Relaxed surfaces of AlSbMgTe (Pmn21)

Miller indices refer to the conventional cell with roughly a = 4.4 Å, b = 8.9 Å, c = 6.3 Å. A slab's termination, or an adsorbate's site, needn't be the most stable one. Unless it was free, the lattice is the bulk crystal's, which may come from another functional.

A (010) slab (4 Al, 4 Mg, 4 Sb and 4 Te atoms), relaxed in r2SCAN+rVV10:
16
Lattice="4.4096 0 0 0 6.3345 0 0 0 29.8347" pbc="T T F"
Te 0 1.357 6.977
Mg 2.205 2.808 7.712
Al 0 0.154 9.35
Sb 2.205 4.982 9.413
Sb 0 1.789 11.472
Al 2.205 3.306 11.475
Mg 0 0.057 13.66
Te 2.205 4.683 13.769
Te 0 1.516 16.066
Mg 2.205 3.225 16.175
Al 0 0.139 18.36
Sb 2.205 4.956 18.363
Sb 0 1.814 20.422
Al 2.205 3.321 20.485
Mg 0 5.975 22.123
Te 2.205 4.524 22.857

A (100) slab (6 Al, 6 Mg, 6 Sb and 6 Te atoms), relaxed in r2SCAN+rVV10:
24
Lattice="6.3345 0 0 0 8.9398 0 0 0 25.344" pbc="T T F"
Te 4.587 3.238 6.932
Sb 5.047 7.919 6.907
Al 3.594 0.958 7.746
Mg 3.539 5.722 7.657
Mg 6.219 3.259 9.196
Al 6.246 7.928 9.276
Sb 1.592 1.061 9.441
Te 1.352 5.645 9.361
Te 4.544 3.291 11.49
Sb 4.798 7.854 11.533
Al 3.137 0.997 11.621
Mg 3.037 5.671 11.622
Mg 6.204 3.269 13.722
Al 6.305 7.943 13.723
Sb 1.631 1.086 13.811
Te 1.377 5.648 13.854
Sb 4.76 7.879 15.903
Te 4.52 3.295 15.983
Al 3.079 1.012 16.068
Mg 3.051 5.68 16.148
Al 0.427 7.982 17.598
Mg 0.371 3.218 17.687
Sb 1.879 1.021 18.437
Te 1.42 5.702 18.412

A (122) slab (10 Al, 10 Mg, 10 Sb and 10 Te atoms), relaxed in r2SCAN+rVV10 with the first 8 atoms held:
40
Lattice="10.8584 0 0 -3.6954 10.3145 0 0 0 23.4874" pbc="T T F"
Te 0.79 4.186 11.619
Al 7.254 1.477 11.722
Mg 3.577 4.106 11.69
Te 8.01 6.877 11.684
Sb 4.589 1.512 11.822
Mg -0.061 6.856 11.788
Al 7.197 9.432 11.848
Sb 4.532 9.328 11.868
Te 7.919 6.668 6.921
Sb 0.747 3.827 7.068
Te 4.28 9.439 7.067
Sb 4.41 1.403 7.228
Mg -0.336 6.307 7.665
Mg 6.969 9.094 7.718
Al 3.202 3.654 7.862
Al 6.93 1.323 7.975
Mg 7.2 5.491 9.314
Al 0.03 2.799 9.404
Te 4.385 5.479 9.359
Te 0.76 8.14 9.451
Mg 3.545 8.183 9.482
Al 3.628 0.383 9.596
Sb 8.206 2.878 9.635
Sb 0.965 0.329 9.672
Te 8.038 2.899 13.874
Te 4.48 5.592 13.875
Al 3.683 0.234 14.019
Sb 1.017 0.267 14.042
Mg -0.033 2.864 13.991
Sb 1.032 8.098 14.04
Mg 7.284 5.615 14.12
Al 3.717 8.177 14.172
Mg 7.079 1.047 15.71
Mg 3.331 3.883 15.68
Al -0.308 6.567 15.673
Al 7.047 8.878 15.715
Te 4.387 1.434 16.29
Te 0.7 4.242 16.337
Sb 4.554 9.003 16.525
Sb 8.133 6.661 16.587
